Relaxed structures: SrSiAs2O8

The outermost plane of O on both faces of a (100) film of SrSiAs2O8 was replaced by S or Se. The film has 36 atoms in its cell. They relaxed, at the in-plane lattice that an earlier step gave it.

A (100) film of SrSiAs2O8, about 12 Å thick (on the ordered crystal's own axes), relaxed in PBEsol:
36
Lattice="7.2998 0 0 0 5.2196 0 0 0 24.3653" pbc="T T F"
O 3.472 2.61 6.604
O 0.715 0 6.859
As 2.32 0 7.302
O 5.125 1.381 8.228
O 5.125 3.839 8.228
Si 3.781 2.61 8.261
O 2.47 1.346 8.433
Sr 0.181 2.61 8.382
O 2.47 3.873 8.433
As 5.348 0 9.236
O 6.957 0 9.693
O 3.889 2.61 10.025
O 4.166 0 10.442
O 1.023 2.61 10.724
As 2.638 2.61 11.156
Sr 0.507 0 12.183
Si 4.157 0 12.183
O 2.831 1.227 12.163
O 5.483 1.227 12.202
O 2.831 3.992 12.163
O 5.483 3.992 12.202
As 5.676 2.61 13.21
O 7.291 2.61 13.641
O 4.148 0 13.923
O 4.425 2.61 14.341
O 1.357 0 14.672
As 2.966 0 15.129
O 5.844 1.346 15.932
O 5.844 3.873 15.932
Sr 0.833 2.61 15.983
O 3.189 1.381 16.138
Si 4.533 2.61 16.104
O 3.189 3.839 16.138
As 5.994 0 17.063
O 0.299 0 17.506
O 4.842 2.61 17.762

A (100) film of SrSiAs2O8, about 12 Å thick (on the ordered crystal's own axes), with S for the outermost O, relaxed in PBEsol:
36
Lattice="7.2998 0 0 0 5.2196 0 0 0 24.1401" pbc="T T F"
S 3.553 2.61 5.931
O 0.727 0 6.779
As 2.372 0 7.06
O 5.155 1.386 8.114
O 5.155 3.834 8.114
O 2.539 1.354 8.226
Sr 0.251 2.61 8.234
Si 3.811 2.61 8.185
O 2.539 3.866 8.226
As 5.365 0 9.133
O 6.962 0 9.613
O 3.9 2.61 9.925
O 4.167 0 10.324
O 1.033 2.61 10.595
As 2.639 2.61 11.046
Sr 0.507 0 12.07
Si 4.157 0 12.07
O 2.833 1.226 12.05
O 5.481 1.226 12.09
O 2.833 3.993 12.05
O 5.481 3.993 12.09
As 5.675 2.61 13.094
O 7.281 2.61 13.545
O 4.147 0 13.816
O 4.414 2.61 14.215
O 1.352 0 14.527
As 2.949 0 15.007
O 5.775 1.354 15.914
Sr 0.764 2.61 15.906
O 5.775 3.866 15.914
O 3.159 1.386 16.026
Si 4.502 2.61 15.955
O 3.159 3.834 16.026
As 5.942 0 17.08
O 0.287 0 17.361
S 4.761 2.61 18.209

A (100) film of SrSiAs2O8, about 12 Å thick (on the ordered crystal's own axes), with Se for the outermost O, relaxed in PBEsol:
36
Lattice="7.2998 0 0 0 5.2196 0 0 0 24.1401" pbc="T T F"
Se 3.609 2.61 5.755
O 0.722 0 6.79
As 2.375 0 7.018
O 5.166 1.388 8.115
O 5.166 3.832 8.115
O 2.557 1.36 8.185
Sr 0.268 2.61 8.231
Si 3.823 2.61 8.191
O 2.557 3.859 8.185
As 5.371 0 9.137
O 6.963 0 9.626
O 3.899 2.61 9.925
O 4.167 0 10.323
O 1.036 2.61 10.592
As 2.64 2.61 11.048
Sr 0.507 0 12.07
Si 4.157 0 12.07
O 2.834 1.227 12.05
O 5.48 1.227 12.09
O 2.834 3.993 12.05
O 5.48 3.993 12.09
As 5.674 2.61 13.092
O 7.278 2.61 13.548
O 4.147 0 13.818
O 4.415 2.61 14.215
O 1.351 0 14.514
As 2.943 0 15.003
Sr 0.746 2.61 15.909
Si 4.491 2.61 15.949
O 3.148 1.388 16.025
O 5.757 1.36 15.955
O 3.148 3.832 16.025
O 5.757 3.859 15.955
As 5.939 0 17.122
O 0.292 0 17.351
Se 4.705 2.61 18.385
